Relaxed point defects in TiNb4Hf2C5 (P-3m1)

Each is one defect in a periodic cell, named by the atoms that it adds and removes. Nearby atoms may have rearranged, and its site needn't be the most stable one. Unless it was free, the lattice is the bulk crystal's, which may come from another functional.

One C vacancy (C44Hf18Nb36Ti9), relaxed in r2SCAN:
107
Lattice="-9.5469 0 0 4.7734 -8.2678 0 0 0 17.6822" pbc="T T T"
Ti -3.183 -5.514 0
Ti 0 -5.512 -0.001
Ti 3.183 -5.514 0
Ti -4.773 -2.756 0.001
Ti -1.59 -2.754 0
Ti 1.59 -2.754 0
Ti -6.367 0 0
Ti -3.18 0 0
Ti 0 0 0
C -3.183 -7.35 1.265
C 0 -7.349 1.267
C 3.183 -7.35 1.265
C -4.773 -4.595 1.265
C -1.591 -4.593 1.267
C 1.591 -4.593 1.267
C -6.366 -1.836 1.265
C -3.181 -1.836 1.265
C 0 -1.837 1.265
Nb -4.773 -6.431 2.424
Nb -1.59 -6.43 2.421
Nb 1.59 -6.43 2.421
Nb -6.364 -3.674 2.419
Nb -3.183 -3.674 2.419
Nb 0 -3.675 2.421
Nb -7.956 -0.919 2.424
Nb -4.773 -0.92 2.419
Nb -1.591 -0.919 2.424
Nb -1.584 -8.263 4.893
Nb 1.584 -8.263 4.893
Nb -3.174 -5.509 4.893
Nb 0 -5.512 4.911
Nb 3.174 -5.509 4.893
Nb -4.773 -2.756 4.902
Nb -1.59 -2.764 4.893
Nb 1.59 -2.764 4.893
Nb 0 0 4.906
C -3.184 -7.35 6.085
C 3.184 -7.35 6.085
C 0 -7.348 6.081
C -4.773 -4.611 6.101
C -1.59 -4.594 6.081
C 1.59 -4.594 6.081
C -6.38 -1.828 6.101
C -3.167 -1.828 6.101
C 0 -1.835 6.085
Hf -4.773 -6.385 7.449
Hf -7.916 -0.942 7.449
Hf -1.631 -0.942 7.449
Hf -1.599 -6.435 7.52
Hf 1.599 -6.435 7.52
Hf -6.362 -3.673 7.504
Hf -3.185 -3.673 7.504
Hf 0 -3.666 7.52
Hf -4.773 -0.921 7.504
C -3.192 -5.529 8.841
C 0 -5.512 8.844
C 3.192 -5.529 8.841
C -4.773 -2.756 8.838
C -1.581 -2.739 8.841
C 1.581 -2.739 8.841
C -6.384 0 8.841
C -3.162 0 8.841
Hf -3.143 -7.326 10.233
Hf 0 -7.346 10.178
Hf 3.143 -7.326 10.233
Hf -4.773 -4.602 10.163
Hf -1.589 -4.595 10.178
Hf 1.589 -4.595 10.178
Hf 0 -1.883 10.233
Hf -6.372 -1.833 10.163
Hf -3.175 -1.833 10.163
C -4.773 -6.433 11.597
C -1.607 -6.439 11.581
C 1.607 -6.439 11.581
C -6.364 -3.674 11.601
C -3.183 -3.674 11.601
C 0 -3.657 11.581
C -7.958 -0.917 11.597
C -4.773 -0.919 11.601
C -1.589 -0.917 11.597
Nb -6.363 -5.503 12.789
Nb -3.184 -5.503 12.789
Nb 0 -5.512 12.78
Nb -7.948 -2.759 12.789
Nb -4.773 -2.756 12.771
Nb -1.599 -2.759 12.789
Nb -6.358 -0.005 12.789
Nb -3.189 -0.005 12.789
Nb 0 0 12.776
Nb -3.182 -7.349 15.259
Nb 0 -7.348 15.263
Nb 3.182 -7.349 15.259
Nb -4.773 -4.592 15.262
Nb -1.59 -4.594 15.263
Nb 1.59 -4.594 15.263
Nb -6.364 -1.838 15.262
Nb -3.183 -1.838 15.262
Nb 0 -1.837 15.259
C -4.773 -6.431 16.417
C -1.593 -6.431 16.417
C 1.593 -6.431 16.417
C -6.365 -3.675 16.415
C -3.182 -3.675 16.415
C 0 -3.673 16.417
C -7.956 -0.918 16.417
C -4.773 -0.919 16.415
C -1.591 -0.918 16.417
